Relaxed structures from a DFT study of the etch step (*N)SiF3 + H2O(g) + H2O(g) → *NH + H2O(g) + SiF3(OH)(g) (H2O breaking the last Si-N back bond, with a second H2O as the proton's relay; once the site has reacted with 2 HF; the site also has a dative bond) on β-Si3N4(0001) with 6.0 NH2 and 6.0 NH per nm²

They can include metastable forms and reference structures, such as a clean host or a free molecule. Learned potentials proposed many of the starting structures, and made any amorphous part.

A slab (H46N68Si44), relaxed in r2SCAN+rVV10 with the first 60 atoms held:
158
Lattice="13.1581 0 0 -6.5791 11.3953 0 0 0 25" pbc="T T F"
H 10.91 0.98 6
H 6.86 1.36 6
H 1.97 1.46 6
H 4.33 4.77 6
H 0.28 5.16 6
H 8.55 5.26 6
H -2.25 8.57 6
H 6.86 8.96 6
H 1.97 9.06 6
H 4.55 1.87 6.36
H -0.66 2.73 6.36
H 9.27 3 6.36
H -2.03 5.66 6.36
H 5.92 6.52 6.36
H 2.69 6.8 6.36
H 4.55 9.46 6.36
H -0.66 10.32 6.36
H -3.89 10.6 6.36
N 8.77 0 7.2
Si 10.49 0.21 7.2
Si 7.73 1.38 7.2
Si 1.52 2.21 7.2
N -0.2 2.39 7.2
N 4.61 2.43 7.2
N 8.75 2.78 7.2
N 2.19 3.8 7.2
Si 3.91 4.01 7.2
Si 1.15 5.18 7.2
Si 8.1 6.01 7.2
N -1.97 6.22 7.2
N 6.38 6.19 7.2
N 2.17 6.58 7.2
N 8.768 7.6 7.2
Si -2.67 7.81 7.2
Si 7.73 8.98 7.2
Si 1.52 9.8 7.2
N -0.2 9.99 7.2
N 4.61 10.02 7.2
N -4.41 10.38 7.2
N 4.39 0 8.65
N 10.98 1.02 8.65
N 1.97 1.37 8.65
N 6.78 1.41 8.65
Si 5.06 1.59 8.65
Si -1.15 2.42 8.65
Si 9.25 3.59 8.65
N -2.19 3.8 8.65
N 4.41 4.82 8.65
N 0.2 5.2 8.65
N 8.55 5.17 8.65
Si -1.52 5.39 8.65
Si 5.43 6.22 8.65
Si 2.67 7.38 8.65
N 4.39 7.6 8.65
N -2.17 8.62 8.65
N 1.97 8.97 8.65
N 6.78 9 8.65
Si 5.06 9.19 8.65
Si -1.15 10.02 8.65
Si -3.91 11.18 8.65
N 8.769 0.005 10.128
Si 10.489 0.203 10.103
Si 7.739 1.397 10.101
Si 1.501 2.215 10.09
N -0.223 2.39 10.103
N 4.63 2.419 10.097
N 8.761 2.799 10.1
Si 3.92 4.002 10.112
Si 1.159 5.187 10.114
Si 8.088 6.002 10.103
N -1.953 6.213 10.099
N 6.364 6.19 10.094
N 2.181 6.59 10.099
N 8.774 7.59 10.132
Si -2.663 7.796 10.103
Si 7.737 8.977 10.103
Si 1.51 9.81 10.099
N -0.214 9.985 10.095
N 4.618 10.014 10.096
N -4.389 10.366 10.091
N 2.198 3.801 10.155
N 2.031 1.338 11.448
Si 5.077 1.573 11.546
Si -3.886 11.166 11.545
N 10.976 1.004 11.557
N 6.794 1.423 11.558
Si -1.166 2.403 11.576
Si 9.253 3.605 11.564
N 4.424 4.803 11.573
N 0.225 5.218 11.58
N 8.541 5.18 11.56
Si -1.498 5.388 11.564
Si 5.424 6.217 11.556
Si 2.675 7.412 11.551
N 4.393 7.606 11.645
N -2.168 8.6 11.556
N 1.96 8.981 11.552
N 6.802 9.03 11.562
Si 5.081 9.196 11.56
Si -1.147 9.991 11.559
N -2.183 3.801 11.665
N -2.17 11.377 11.661
H 2.439 1.975 12.122
N 4.503 2.436 12.914
N 8.75 2.73 12.944
N 6.439 6.248 12.924
N -2.03 6.256 12.939
N 2.18 6.557 12.944
N -0.15 9.989 12.946
N 4.566 10.062 12.941
Si 10.466 0.235 13.028
Si 7.724 1.365 13.016
H 0.54 1.684 13.026
N -0.248 2.313 13.002
Si 8.128 6.032 13.013
Si -2.679 7.836 13.024
Si 7.726 8.992 13.032
Si 1.544 9.8 13.02
N -4.419 10.372 12.965
Si 3.958 4.053 13.065
Si 1.141 5.206 13.057
N -4.382 7.624 13.185
N 2.179 11.392 13.174
N 2.267 3.949 13.358
H 9.508 2.663 13.625
H 1.899 3.042 13.592
H -2.472 5.623 13.606
H 2.934 6.532 13.628
H 6.093 6.917 13.612
H 4.177 9.426 13.635
H -0.51 10.646 13.635
H 4.321 1.814 13.692
H -0.234 3.084 13.657
H -3.687 10.346 13.673
N 6.716 1.322 14.43
N 0.106 5.106 14.432
N 8.683 5.197 14.422
N -2.23 8.726 14.438
N 6.72 8.899 14.437
N 2.111 8.986 14.438
N 10.824 1.116 14.468
H 8.401 4.235 14.539
N 4.525 4.888 14.456
H -0.643 5.775 14.522
H 11.768 1.438 14.615
H 6.175 2.155 14.62
H 5.501 5.107 14.578
H 1.779 8.046 14.6
H -1.245 8.885 14.591
H 6.082 9.669 14.583
H 10.395 0.753 15.307
H 7.223 1.047 15.261
H 4.044 4.693 15.32
H 0.584 4.946 15.307
H 8.612 5.718 15.285
H -2.684 8.403 15.281
H 7.233 8.694 15.284
H 2.066 9.543 15.28
